Relaxed structures from a DFT study of these cases:
- MoO2Cl2 adsorbed on a full inhibitor layer of aniline (bound by aniline + OH* → C6H6N* + H2O; 4.3 per nm²) on amorphous InGaZnO4 with 6.9 OH per nm²
- the reaction MoO2Cl2 → MoO2Cl* + Cl* at a full inhibitor layer of aniline (bound by aniline + OH* → C6H6N* + H2O; 4.3 per nm²) on amorphous InGaZnO4 with 6.9 OH per nm²
- the reaction [C6H6N]* + MoO2Cl2 → Cl* + [C6H6N]MoO2Cl at a full inhibitor layer of aniline (bound by aniline + OH* → C6H6N* + H2O; 4.3 per nm²) on amorphous InGaZnO4 with 6.9 OH per nm²
- MoO2Cl2 adsorbed on a full inhibitor layer of aniline (bound by aniline + OH* → C6H6N* + H2O; 4.3 per nm²), less one molecule per cell, on amorphous InGaZnO4 with 6.9 OH per nm²
- the reaction [C6H6N]* + MoO2Cl2 → Cl* + [C6H6N]MoO2Cl at a full inhibitor layer of aniline (bound by aniline + OH* → C6H6N* + H2O; 4.3 per nm²), less one molecule per cell, on amorphous InGaZnO4 with 6.9 OH per nm²
- the reaction MoO2Cl2 → MoO2Cl* + Cl* at a full inhibitor layer of aniline (bound by aniline + OH* → C6H6N* + H2O; 4.3 per nm²), less one molecule per cell, on amorphous InGaZnO4 with 6.9 OH per nm²

They can include metastable forms and reference structures, such as a clean host or a free molecule. Learned potentials proposed many of the starting structures, and made any amorphous part.

A slab (C24Ga12H34In12N4O51Zn12), relaxed in r2SCAN+rVV10 with the first 49 atoms held:
149
Lattice="10.829 0 0 0.3179 10.7511 0 0 0 30" pbc="T T F"
H 6.159 1.301 6.038
H 9.985 6.903 6
O 6.706 1.677 6.732
H 1.831 8.44 6.737
O 10.09 6.826 6.95
O 8.868 9.608 7.05
H 6.772 5.285 7.134
O 2.513 8.651 7.381
H 3.297 10.146 7.561
Zn 3.717 7.121 7.902
Zn 6.086 3.032 8.03
O 6.423 4.947 7.963
O 2.601 5.678 8.016
In 7.698 0.346 8.124
Zn 0.766 6.134 8.088
Ga 9.493 8.29 8.071
O 3.888 10.652 8.162
O 5.386 7.717 8.442
O 4.489 2.702 9.114
O 0.259 7.92 9.051
O 1.716 3.176 9.243
Zn 1.709 9.127 9.236
Ga 4.83 9.322 9.173
O 7.258 2.042 9.269
In 2.622 1.39 9.402
H 9.552 5.044 9.396
O 10.501 5.272 9.447
O 6.345 10.305 9.376
O 8.415 7.617 9.45
In 3.377 4.463 9.578
In 6.727 6.307 9.645
O 9.246 10.389 9.787
O 0.994 0.127 9.881
O 3.435 8.629 10.243
In 5.629 1.426 10.6
O 8.09 4.944 10.619
O 4.987 5.459 10.582
Ga 10.218 0.599 10.681
O 9.913 2.411 10.734
Zn 8.079 2.971 10.749
In 10.23 7.105 10.838
In 7.68 9.351 10.783
In 0.573 3.853 10.89
O 3.678 0.929 11.12
O 2.184 5.177 11.183
Zn 4.381 7.154 11.381
O 6.287 7.765 11.385
O 6.467 2.804 11.964
Zn 2.419 8.977 11.968
O 0.568 8.524 11.813
O 6.568 0.073 11.978
O 1.523 2.367 12.22
O 10.415 5.537 12.204
Zn 5.676 4.582 12.293
Ga 8.691 4.99 12.433
O 9.988 0.327 12.548
O 8.768 8.309 12.45
Ga 2.905 1.226 12.858
O 3.307 7.345 12.914
Ga 7.112 7.55 13.078
Ga 10.296 9.313 13.08
O 8.92 3.307 13.18
O 7.179 5.72 13.198
In 2.285 5.432 13.264
O 3.059 10.152 13.273
In 6.542 1.307 13.578
In 10.73 2.146 13.558
O 4.25 4.642 13.654
O 4.426 1.701 13.909
O 6.027 8.458 14.232
Zn 4.112 8.608 14.163
O 1.519 1.277 14.646
O 1.018 4.055 14.57
H 1.049 7.516 14.652
O 11.091 9.156 14.711
Ga 4.724 3.308 14.792
O 1.319 6.581 14.771
O 7.471 0.044 14.983
O 6.597 3.005 14.968
Ga 8.378 3.481 14.973
Zn 1.92 10.17 14.996
O 9.107 5.095 15.389
O 9.602 2.19 15.495
Ga 6.977 9.263 15.606
Ga 0.183 5.4 15.714
O 8.332 8.033 15.68
H 3.769 5.849 15.943
O 3.251 9.051 15.855
Zn 8.86 0.602 16.184
In 1.588 2.655 16.181
Zn 10.237 8.597 16.369
H 3.9 9.523 16.404
H 6.285 1.312 16.539
N 3.802 3.211 16.485
Ga 8.541 6.432 16.571
O 10.346 6.757 16.916
H 4.158 2.381 16.963
C 3.637 5.608 16.995
N 5.917 9.552 17.14
O 0.642 4.259 17.204
H 10.746 0.005 17.432
C 3.722 4.284 17.423
N 10.162 10.244 17.441
O 1.464 1.074 17.494
H 3.181 7.622 17.518
C 6.2 1.118 17.599
H 5.694 8.694 17.634
H 6.322 6.263 17.715
N 7.256 5.883 17.791
H 1.051 4.729 17.94
C 3.31 6.615 17.898
C 6.144 10.588 18.044
H 6.693 3.138 18.117
H 1.513 1.289 18.43
C 6.412 2.16 18.498
H 9.479 4.639 18.546
C 3.553 3.992 18.781
H 9.378 8.041 18.771
C 9.752 10.16 18.813
H 3.647 2.965 19.12
C 7.586 5.521 19.091
H 9.738 1.504 19.184
C 3.097 6.317 19.24
C 8.798 4.866 19.361
C 9.364 8.944 19.373
C 5.966 10.408 19.423
C 9.469 0.547 19.623
C 3.243 5.003 19.679
H 5.686 9.427 19.797
C 6.241 1.965 19.862
H 2.815 7.099 19.934
H 5.774 6.275 19.971
C 6.717 5.774 20.163
C 5.847 0.706 20.308
H 6.419 2.775 20.557
C 9.128 4.498 20.656
H 3.106 4.759 20.726
C 9.027 8.86 20.719
H 10.073 3.995 20.836
C 9.146 0.458 20.969
H 8.734 7.901 21.132
H 5.713 0.527 21.369
C 7.054 5.392 21.453
C 9.084 9.991 21.524
H 9.169 1.354 21.58
C 8.263 4.756 21.717
H 6.363 5.6 22.263
H 8.83 9.927 22.575
H 8.526 4.468 22.727

A slab (C24Ga12H34In12N4O51Zn12), relaxed in r2SCAN+rVV10 with the first 49 atoms held:
149
Lattice="10.829 0 0 0.3179 10.7511 0 0 0 30" pbc="T T F"
H 6.159 1.301 6.038
H 9.985 6.903 6
O 6.706 1.677 6.732
H 1.831 8.44 6.737
O 10.09 6.826 6.95
O 8.868 9.608 7.05
H 6.772 5.285 7.134
O 2.513 8.651 7.381
H 3.297 10.146 7.561
Zn 3.717 7.121 7.902
Zn 6.086 3.032 8.03
O 6.423 4.947 7.963
O 2.601 5.678 8.016
In 7.698 0.346 8.124
Zn 0.766 6.134 8.088
Ga 9.493 8.29 8.071
O 3.888 10.652 8.162
O 5.386 7.717 8.442
O 4.489 2.702 9.114
O 0.259 7.92 9.051
O 1.716 3.176 9.243
Zn 1.709 9.127 9.236
Ga 4.83 9.322 9.173
O 7.258 2.042 9.269
In 2.622 1.39 9.402
H 9.552 5.044 9.396
O 10.501 5.272 9.447
O 6.345 10.305 9.376
O 8.415 7.617 9.45
In 3.377 4.463 9.578
In 6.727 6.307 9.645
O 9.246 10.389 9.787
O 0.994 0.127 9.881
O 3.435 8.629 10.243
In 5.629 1.426 10.6
O 8.09 4.944 10.619
O 4.987 5.459 10.582
Ga 10.218 0.599 10.681
O 9.913 2.411 10.734
Zn 8.079 2.971 10.749
In 10.23 7.105 10.838
In 7.68 9.351 10.783
In 0.573 3.853 10.89
O 3.678 0.929 11.12
O 2.184 5.177 11.183
Zn 4.381 7.154 11.381
O 6.287 7.765 11.385
O 6.467 2.804 11.964
Zn 2.419 8.977 11.968
O 0.566 8.502 11.882
O 6.565 0.068 11.982
O 1.537 2.357 12.126
O 10.406 5.538 12.209
Zn 5.677 4.574 12.295
Ga 8.684 4.985 12.44
O 9.955 0.322 12.515
O 8.764 8.309 12.46
Ga 2.897 1.212 12.863
O 3.306 7.325 12.904
Ga 7.111 7.54 13.071
Ga 10.283 9.321 13.106
O 8.905 3.296 13.167
O 7.175 5.715 13.204
In 2.314 5.43 13.267
O 3.073 10.124 13.297
In 10.729 2.149 13.437
In 6.533 1.266 13.604
O 4.278 4.635 13.691
O 4.434 1.689 13.913
Zn 4.135 8.633 14.108
O 6.03 8.429 14.236
O 1.572 1.298 14.46
O 1.025 4.058 14.502
Ga 4.76 3.284 14.807
O 1.34 6.58 14.814
O 10.819 9.568 14.84
O 6.627 2.947 15.013
Ga 8.424 3.379 14.984
O 7.422 0.01 15.052
Zn 1.886 10.241 15.107
H 1.84 7.267 15.287
O 9.707 2.093 15.396
O 9.126 5.016 15.394
Ga 6.967 9.205 15.648
Ga 0.203 5.329 15.707
O 8.326 7.97 15.737
O 3.021 8.77 15.741
Zn 9.186 0.304 15.809
In 1.596 2.57 16.061
H 3.925 5.83 16.072
Zn 10.264 8.484 16.418
H 3.655 9.099 16.4
N 3.783 3.16 16.484
Ga 8.55 6.345 16.58
O 10.369 6.655 16.934
H 6.491 0.992 17.034
H 4.153 2.331 16.961
N 5.699 9.307 17.041
O 1.587 0.705 17.061
O 0.588 4.069 17.135
C 3.634 5.547 17.081
C 3.607 4.201 17.446
H 5.466 8.394 17.416
N 10.154 10.151 17.456
H 11.063 10.621 17.525
H 6.285 5.944 17.59
H 3.168 7.547 17.663
H 2.198 0.538 17.788
N 7.265 5.826 17.803
C 5.873 0.785 17.903
H 0.956 4.442 17.945
C 3.216 6.517 17.989
C 5.552 10.289 18.012
H 8.541 8.337 18.593
C 3.209 3.858 18.744
C 9.477 10.271 18.697
H 6.33 2.651 18.848
C 5.783 1.716 18.928
H 9.642 5.338 18.903
H 3.18 2.813 19.03
H 9.933 1.486 19.098
C 7.498 5.406 19.102
C 4.743 10.061 19.139
H 4.237 9.105 19.242
C 8.655 9.25 19.17
C 2.802 6.173 19.269
C 9.311 0.676 19.471
C 2.816 4.834 19.648
C 8.801 5.168 19.567
H 5.419 5.4 19.653
C 6.431 5.21 19.993
H 2.458 6.935 19.957
C 4.326 0.259 20.149
C 5.021 1.459 20.064
C 7.992 9.379 20.384
H 2.503 4.541 20.643
C 8.654 0.799 20.686
H 7.361 8.568 20.73
H 4.978 2.187 20.865
C 9.016 4.74 20.868
H 3.719 0.04 21.021
C 8.149 10.528 21.149
H 10.033 4.568 21.204
H 8.765 1.711 21.261
C 6.661 4.779 21.291
C 7.953 4.537 21.744
H 5.816 4.638 21.957
H 7.626 10.633 22.092
H 8.13 4.205 22.759

A slab (C24Cl2Ga12H34In12MoN4O53Zn12), relaxed in r2SCAN+rVV10 with the first 49 atoms held:
154
Lattice="10.829 0 0 0.3179 10.7511 0 0 0 30" pbc="T T F"
H 6.159 1.301 6.038
H 9.985 6.903 6
O 6.706 1.677 6.732
H 1.831 8.44 6.737
O 10.09 6.826 6.95
O 8.868 9.608 7.05
H 6.772 5.285 7.134
O 2.513 8.651 7.381
H 3.297 10.146 7.561
Zn 3.717 7.121 7.902
Zn 6.086 3.032 8.03
O 6.423 4.947 7.963
O 2.601 5.678 8.016
In 7.698 0.346 8.124
Zn 0.766 6.134 8.088
Ga 9.493 8.29 8.071
O 3.888 10.652 8.162
O 5.386 7.717 8.442
O 4.489 2.702 9.114
O 0.259 7.92 9.051
O 1.716 3.176 9.243
Zn 1.709 9.127 9.236
Ga 4.83 9.322 9.173
O 7.258 2.042 9.269
In 2.622 1.39 9.402
H 9.552 5.044 9.396
O 10.501 5.272 9.447
O 6.345 10.305 9.376
O 8.415 7.617 9.45
In 3.377 4.463 9.578
In 6.727 6.307 9.645
O 9.246 10.389 9.787
O 0.994 0.127 9.881
O 3.435 8.629 10.243
In 5.629 1.426 10.6
O 8.09 4.944 10.619
O 4.987 5.459 10.582
Ga 10.218 0.599 10.681
O 9.913 2.411 10.734
Zn 8.079 2.971 10.749
In 10.23 7.105 10.838
In 7.68 9.351 10.783
In 0.573 3.853 10.89
O 3.678 0.929 11.12
O 2.184 5.177 11.183
Zn 4.381 7.154 11.381
O 6.287 7.765 11.385
O 6.467 2.804 11.964
Zn 2.419 8.977 11.968
O 6.65 0.123 11.934
O 0.583 8.431 11.981
O 1.539 2.361 12.085
O 10.376 5.54 12.227
Zn 5.678 4.577 12.287
Ga 8.644 4.988 12.447
O 8.775 8.328 12.403
O 10.028 0.3 12.53
Ga 2.928 1.253 12.831
O 3.302 7.329 12.927
Ga 10.244 9.302 13.129
O 8.887 3.28 13.173
O 7.12 5.716 13.172
Ga 7.12 7.58 13.189
In 2.348 5.437 13.261
O 2.981 10.172 13.281
In 10.728 2.167 13.388
In 6.599 1.259 13.578
O 4.262 4.57 13.681
O 4.483 1.627 13.887
O 5.907 8.787 14.014
Zn 4.045 8.685 14.152
O 1.678 1.464 14.428
O 0.962 4.148 14.419
Ga 4.753 3.212 14.796
O 10.84 9.549 14.902
Zn 1.82 10.405 14.921
O 7.946 10.744 14.94
O 6.629 2.892 15.039
Ga 8.435 3.289 15
O 7.961 7.729 15.017
O 1.71 6.514 15.181
O 9.804 2.062 15.389
O 9.078 4.918 15.462
Ga 6.993 9.261 15.456
Ga 10.961 5.33 15.648
H 2.455 6.352 15.783
O 2.889 8.942 15.752
Zn 9.339 0.177 15.876
In 1.501 2.697 16.028
H 4.532 5.698 15.975
Zn 0.826 8.191 16.172
Ga 8.509 6.525 16.252
N 3.707 3.163 16.443
O 10.303 6.873 16.472
H 3.284 9.118 16.615
H 6.315 1.056 16.698
H 4.027 2.328 16.947
O 1.345 0.773 16.99
C 4.14 5.534 16.98
O 0.707 4.261 17.127
N 6.247 9.195 17.154
H 2.261 0.58 17.255
C 3.739 4.258 17.373
H 6.473 6.065 17.62
H 4.363 7.584 17.568
H 6.423 8.324 17.645
C 5.885 0.825 17.667
N 9.587 0.424 17.837
H 9.415 1.43 17.841
N 7.461 6.232 17.761
H 0.161 4.101 17.911
C 4.044 6.597 17.881
C 5.981 10.238 18.028
H 5.925 2.865 18.306
H 9.362 8.589 18.328
Cl 1.288 8.815 18.354
C 5.673 1.847 18.586
H 10.005 6.098 18.574
C 3.282 4.052 18.676
C 7.937 5.565 18.886
C 9.209 10.648 18.948
H 2.969 3.057 18.981
Mo 0.693 0.606 19.116
C 9.051 9.263 19.117
O 2.395 0.717 19.19
O 0.22 2.236 19.23
C 9.307 5.556 19.204
C 3.574 6.393 19.17
C 5.49 9.976 19.316
H 5.989 4.94 19.558
C 3.206 5.112 19.565
H 5.318 8.947 19.615
H 8.531 1.836 19.825
C 7.054 4.928 19.772
C 5.192 1.575 19.858
H 3.484 7.227 19.853
C 8.453 0.763 19.965
C 4.934 0.255 20.209
C 8.55 8.766 20.305
C 9.764 4.924 20.353
H 8.452 7.695 20.436
H 5.022 2.378 20.566
H 2.842 4.935 20.57
H 10.826 4.937 20.572
C 7.525 4.309 20.921
C 7.956 0.254 21.149
H 4.543 0.023 21.192
C 8.883 4.29 21.221
C 8.185 9.632 21.335
Cl 0.807 10.512 21.251
H 6.817 3.832 21.59
H 7.637 0.935 21.929
H 9.246 3.796 22.113
H 7.809 9.231 22.268

A slab (C18ClGa12H28In12N3O51Zn12), relaxed in r2SCAN+rVV10 with the first 49 atoms held:
137
Lattice="10.829 0 0 0.3179 10.7511 0 0 0 30" pbc="T T F"
H 6.159 1.301 6.038
H 9.985 6.903 6
O 6.706 1.677 6.732
H 1.831 8.44 6.737
O 10.09 6.826 6.95
O 8.868 9.608 7.05
H 6.772 5.285 7.134
O 2.513 8.651 7.381
H 3.297 10.146 7.561
Zn 3.717 7.121 7.902
Zn 6.086 3.032 8.03
O 6.423 4.947 7.963
O 2.601 5.678 8.016
In 7.698 0.346 8.124
Zn 0.766 6.134 8.088
Ga 9.493 8.29 8.071
O 3.888 10.652 8.162
O 5.386 7.717 8.442
O 4.489 2.702 9.114
O 0.259 7.92 9.051
O 1.716 3.176 9.243
Zn 1.709 9.127 9.236
Ga 4.83 9.322 9.173
O 7.258 2.042 9.269
In 2.622 1.39 9.402
H 9.552 5.044 9.396
O 10.501 5.272 9.447
O 6.345 10.305 9.376
O 8.415 7.617 9.45
In 3.377 4.463 9.578
In 6.727 6.307 9.645
O 9.246 10.389 9.787
O 0.994 0.127 9.881
O 3.435 8.629 10.243
In 5.629 1.426 10.6
O 8.09 4.944 10.619
O 4.987 5.459 10.582
Ga 10.218 0.599 10.681
O 9.913 2.411 10.734
Zn 8.079 2.971 10.749
In 10.23 7.105 10.838
In 7.68 9.351 10.783
In 0.573 3.853 10.89
O 3.678 0.929 11.12
O 2.184 5.177 11.183
Zn 4.381 7.154 11.381
O 6.287 7.765 11.385
O 6.467 2.804 11.964
Zn 2.419 8.977 11.968
O 6.669 0.13 11.941
O 0.591 8.436 11.946
O 1.553 2.361 12.098
O 10.373 5.542 12.228
Zn 5.661 4.564 12.307
Ga 8.63 5.014 12.437
O 8.782 8.321 12.382
O 10.039 0.309 12.539
Ga 2.917 1.238 12.835
O 3.32 7.33 12.94
O 8.847 3.299 13.141
Ga 10.256 9.289 13.102
O 7.1 5.728 13.169
Ga 7.118 7.594 13.188
In 2.344 5.427 13.268
O 2.975 10.168 13.281
In 10.723 2.226 13.366
In 6.6 1.263 13.587
O 4.232 4.523 13.689
O 4.472 1.576 13.886
O 5.942 8.847 14.015
Zn 4.074 8.699 14.155
O 0.929 4.112 14.413
O 1.643 1.443 14.478
Ga 4.65 3.149 14.818
O 10.849 9.472 14.863
Zn 1.819 10.365 14.917
O 7.709 0.046 14.989
O 6.562 2.9 15.037
Ga 8.35 3.358 14.957
O 7.987 7.749 14.987
O 1.738 6.481 15.174
O 9.754 2.183 15.343
O 9.042 4.953 15.433
Ga 7.063 9.294 15.448
Ga 10.958 5.316 15.609
Zn 9.544 0.288 15.681
H 2.47 6.287 15.782
O 2.92 8.954 15.761
H 4.468 5.548 15.941
In 1.239 2.552 16.127
Ga 8.531 6.563 16.245
Zn 0.867 8.167 16.241
O 10.327 6.857 16.431
N 3.568 3.053 16.458
H 3.285 9.165 16.63
H 6.288 1.047 16.703
O 0.449 0.673 16.83
H 3.893 2.208 16.939
C 4.109 5.406 16.962
O 0.64 4.259 17.144
N 6.35 9.176 17.157
C 3.673 4.147 17.379
H 4.417 7.459 17.504
H 0.682 0.111 17.593
H 6.543 6.019 17.626
H 6.527 8.284 17.612
C 5.945 0.791 17.7
N 7.5 6.315 17.781
C 4.088 6.485 17.847
H 10.867 4.293 17.902
C 6.124 10.193 18.063
H 5.919 2.826 18.336
Cl 1.269 8.855 18.356
C 5.747 1.798 18.633
C 3.274 3.978 18.705
H 10.021 6.514 18.661
C 8.045 5.675 18.896
H 2.946 2.999 19.042
C 9.397 5.845 19.243
C 3.668 6.314 19.158
C 5.746 9.902 19.385
H 6.195 4.753 19.495
C 3.278 5.049 19.585
C 7.251 4.869 19.725
H 5.645 8.864 19.686
H 3.632 7.16 19.831
C 5.367 1.502 19.938
C 5.208 0.168 20.301
C 9.93 5.194 20.349
H 2.96 4.896 20.61
H 10.974 5.357 20.595
H 5.211 2.295 20.659
C 7.795 4.228 20.828
C 9.141 4.371 21.146
H 5.236 10.664 21.314
H 7.161 3.601 21.443
H 9.561 3.865 22.006

A slab (C24Ga12H34In12N4O51Zn12), relaxed in r2SCAN+rVV10 with the first 49 atoms held:
149
Lattice="10.829 0 0 0.3179 10.7511 0 0 0 30" pbc="T T F"
H 6.159 1.301 6.038
H 9.985 6.903 6
O 6.706 1.677 6.732
H 1.831 8.44 6.737
O 10.09 6.826 6.95
O 8.868 9.608 7.05
H 6.772 5.285 7.134
O 2.513 8.651 7.381
H 3.297 10.146 7.561
Zn 3.717 7.121 7.902
Zn 6.086 3.032 8.03
O 6.423 4.947 7.963
O 2.601 5.678 8.016
In 7.698 0.346 8.124
Zn 0.766 6.134 8.088
Ga 9.493 8.29 8.071
O 3.888 10.652 8.162
O 5.386 7.717 8.442
O 4.489 2.702 9.114
O 0.259 7.92 9.051
O 1.716 3.176 9.243
Zn 1.709 9.127 9.236
Ga 4.83 9.322 9.173
O 7.258 2.042 9.269
In 2.622 1.39 9.402
H 9.552 5.044 9.396
O 10.501 5.272 9.447
O 6.345 10.305 9.376
O 8.415 7.617 9.45
In 3.377 4.463 9.578
In 6.727 6.307 9.645
O 9.246 10.389 9.787
O 0.994 0.127 9.881
O 3.435 8.629 10.243
In 5.629 1.426 10.6
O 8.09 4.944 10.619
O 4.987 5.459 10.582
Ga 10.218 0.599 10.681
O 9.913 2.411 10.734
Zn 8.079 2.971 10.749
In 10.23 7.105 10.838
In 7.68 9.351 10.783
In 0.573 3.853 10.89
O 3.678 0.929 11.12
O 2.184 5.177 11.183
Zn 4.381 7.154 11.381
O 6.287 7.765 11.385
O 6.467 2.804 11.964
Zn 2.419 8.977 11.968
O 0.569 8.52 11.817
O 6.57 0.073 11.98
O 1.524 2.366 12.205
O 10.413 5.537 12.204
Zn 5.676 4.58 12.293
Ga 8.69 4.989 12.433
O 9.987 0.325 12.546
O 8.769 8.309 12.451
Ga 2.901 1.225 12.862
O 3.309 7.343 12.914
Ga 7.112 7.548 13.077
Ga 10.298 9.311 13.081
O 8.918 3.305 13.176
O 7.179 5.719 13.199
In 2.29 5.432 13.263
O 3.063 10.147 13.274
In 10.731 2.147 13.541
In 6.536 1.302 13.582
O 4.254 4.641 13.657
O 4.425 1.702 13.911
O 6.029 8.459 14.23
Zn 4.115 8.611 14.158
O 1.533 1.281 14.616
O 1.022 4.054 14.561
H 1.058 7.515 14.656
O 11.086 9.175 14.719
Ga 4.727 3.308 14.797
O 1.317 6.578 14.769
O 7.46 0.045 15
O 6.599 2.994 14.979
Ga 8.38 3.468 14.971
Zn 1.924 10.181 15.01
O 9.109 5.082 15.389
O 9.614 2.178 15.478
Ga 6.976 9.254 15.613
Ga 0.185 5.39 15.708
O 8.329 8.023 15.686
H 3.812 5.858 15.94
O 3.249 9.046 15.85
Zn 8.898 0.574 16.15
In 1.596 2.647 16.164
Zn 10.241 8.578 16.369
H 3.906 9.51 16.396
N 3.797 3.218 16.487
H 6.287 1.282 16.594
Ga 8.539 6.419 16.572
O 10.347 6.74 16.915
H 4.16 2.393 16.972
C 3.656 5.62 16.989
N 5.89 9.513 17.131
O 0.644 4.239 17.193
O 1.453 1.029 17.434
C 3.708 4.296 17.421
N 10.149 10.22 17.444
H 3.225 7.642 17.503
H 11.053 10.727 17.459
C 6.116 1.082 17.644
H 5.657 8.646 17.604
H 6.332 6.271 17.74
N 7.256 5.862 17.787
H 1.049 4.701 17.936
C 3.332 6.634 17.886
C 6.047 10.544 18.053
H 6.559 3.097 18.215
H 1.615 1.19 18.369
H 9.46 4.543 18.466
C 6.257 2.115 18.566
C 3.501 4.009 18.774
H 9.435 7.995 18.772
C 9.686 10.132 18.799
H 3.564 2.982 19.116
C 7.592 5.442 19.068
H 9.543 1.494 19.154
C 3.094 6.343 19.225
C 8.792 4.751 19.297
C 9.339 8.903 19.359
C 5.777 10.347 19.415
C 9.303 0.529 19.592
C 3.198 5.028 19.667
H 5.483 9.36 19.758
C 5.998 1.904 19.914
H 2.819 7.133 19.914
H 5.807 6.198 19.999
C 6.74 5.669 20.16
C 5.588 0.637 20.322
H 6.12 2.71 20.625
C 9.128 4.322 20.572
H 10.062 3.79 20.719
H 3.033 4.786 20.711
C 8.942 8.819 20.689
C 8.918 0.441 20.922
H 8.681 7.851 21.101
H 5.386 0.447 21.37
C 7.084 5.229 21.43
H 8.859 1.345 21.517
C 8.895 9.962 21.476
C 8.282 4.556 21.652
H 6.408 5.42 22.257
H 8.589 9.898 22.514
H 8.549 4.22 22.646

A slab (C24Cl2Ga12H34In12MoN4O53Zn12), relaxed in r2SCAN+rVV10 with the first 49 atoms held:
154
Lattice="10.829 0 0 0.3179 10.7511 0 0 0 30" pbc="T T F"
H 6.159 1.301 6.038
H 9.985 6.903 6
O 6.706 1.677 6.732
H 1.831 8.44 6.737
O 10.09 6.826 6.95
O 8.868 9.608 7.05
H 6.772 5.285 7.134
O 2.513 8.651 7.381
H 3.297 10.146 7.561
Zn 3.717 7.121 7.902
Zn 6.086 3.032 8.03
O 6.423 4.947 7.963
O 2.601 5.678 8.016
In 7.698 0.346 8.124
Zn 0.766 6.134 8.088
Ga 9.493 8.29 8.071
O 3.888 10.652 8.162
O 5.386 7.717 8.442
O 4.489 2.702 9.114
O 0.259 7.92 9.051
O 1.716 3.176 9.243
Zn 1.709 9.127 9.236
Ga 4.83 9.322 9.173
O 7.258 2.042 9.269
In 2.622 1.39 9.402
H 9.552 5.044 9.396
O 10.501 5.272 9.447
O 6.345 10.305 9.376
O 8.415 7.617 9.45
In 3.377 4.463 9.578
In 6.727 6.307 9.645
O 9.246 10.389 9.787
O 0.994 0.127 9.881
O 3.435 8.629 10.243
In 5.629 1.426 10.6
O 8.09 4.944 10.619
O 4.987 5.459 10.582
Ga 10.218 0.599 10.681
O 9.913 2.411 10.734
Zn 8.079 2.971 10.749
In 10.23 7.105 10.838
In 7.68 9.351 10.783
In 0.573 3.853 10.89
O 3.678 0.929 11.12
O 2.184 5.177 11.183
Zn 4.381 7.154 11.381
O 6.287 7.765 11.385
O 6.467 2.804 11.964
Zn 2.419 8.977 11.968
O 0.569 8.525 11.81
O 6.568 0.073 11.977
O 1.519 2.365 12.219
O 10.416 5.538 12.204
Zn 5.678 4.582 12.291
Ga 8.693 4.991 12.428
O 9.986 0.323 12.548
O 8.77 8.307 12.452
Ga 2.901 1.22 12.857
O 3.306 7.342 12.914
Ga 7.112 7.549 13.074
Ga 10.302 9.31 13.085
O 8.924 3.316 13.186
O 7.185 5.72 13.202
In 2.28 5.434 13.262
O 3.072 10.144 13.277
In 6.536 1.302 13.58
In 10.726 2.138 13.562
O 4.245 4.644 13.642
O 4.425 1.702 13.899
O 6.035 8.45 14.238
Zn 4.115 8.587 14.177
O 1.519 1.272 14.638
O 1.01 4.052 14.573
H 1.042 7.514 14.658
O 0.286 9.141 14.706
Ga 4.722 3.313 14.778
O 1.304 6.573 14.768
O 7.464 0.047 14.985
O 6.592 3.004 14.972
Ga 8.372 3.475 14.973
Zn 1.941 10.168 15.007
O 9.097 5.085 15.432
O 9.591 2.186 15.497
Ga 6.975 9.264 15.61
Ga 0.192 5.388 15.731
O 8.372 8.077 15.694
O 3.246 9.019 15.864
H 3.539 5.829 15.99
Zn 8.825 0.613 16.214
In 1.606 2.657 16.172
Zn 10.282 8.62 16.389
H 3.886 9.475 16.436
N 3.796 3.188 16.46
Ga 8.577 6.474 16.544
H 6.29 1.318 16.589
H 4.149 2.34 16.91
O 10.364 6.768 16.932
C 3.587 5.565 17.042
O 0.644 4.248 17.215
N 5.951 9.538 17.165
H 10.81 0.049 17.327
C 3.785 4.241 17.428
N 10.231 10.286 17.417
O 1.538 1.046 17.451
C 6.313 1.081 17.644
H 5.756 8.663 17.644
H 3.228 7.567 17.673
H 1.061 4.736 17.935
Cl 6.965 5.94 17.887
C 3.422 6.554 18.006
C 6.271 10.541 18.079
H 6.87 3.077 18.184
H 1.605 1.211 18.396
C 6.62 2.088 18.558
C 3.85 3.921 18.784
C 9.956 10.262 18.824
H 9.539 8.153 18.916
H 10.019 1.608 19.056
H 4.01 2.89 19.086
C 3.494 6.237 19.358
C 9.613 9.08 19.477
C 6.211 10.317 19.463
C 9.782 0.682 19.572
H 8.762 4.348 19.585
H 0.282 3.623 19.738
C 3.721 4.918 19.74
H 5.945 9.329 19.83
C 6.562 1.847 19.923
H 3.366 7.003 20.113
C 6.186 0.579 20.362
C 10.68 4.204 20.546
C 9.357 4.608 20.453
H 7.031 5.595 20.503
H 6.806 2.625 20.637
H 3.792 4.667 20.79
C 9.615 0.665 20.948
C 9.425 9.072 20.854
H 9.166 8.143 21.347
H 6.139 0.366 21.423
N 7.442 5.746 21.424
H 9.737 1.583 21.512
C 8.781 5.347 21.495
C 9.592 10.234 21.596
H 1.646 4.204 21.73
C 0.615 4.524 21.662
O 4.677 6.01 22.448
C 9.56 5.686 22.609
C 10.878 5.27 22.69
H 9.454 10.222 22.67
Mo 6.283 6.351 22.858
Cl 6.581 8.596 23.113
H 9.133 6.276 23.413
H 0.64 5.538 23.556
O 6.746 5.543 24.265
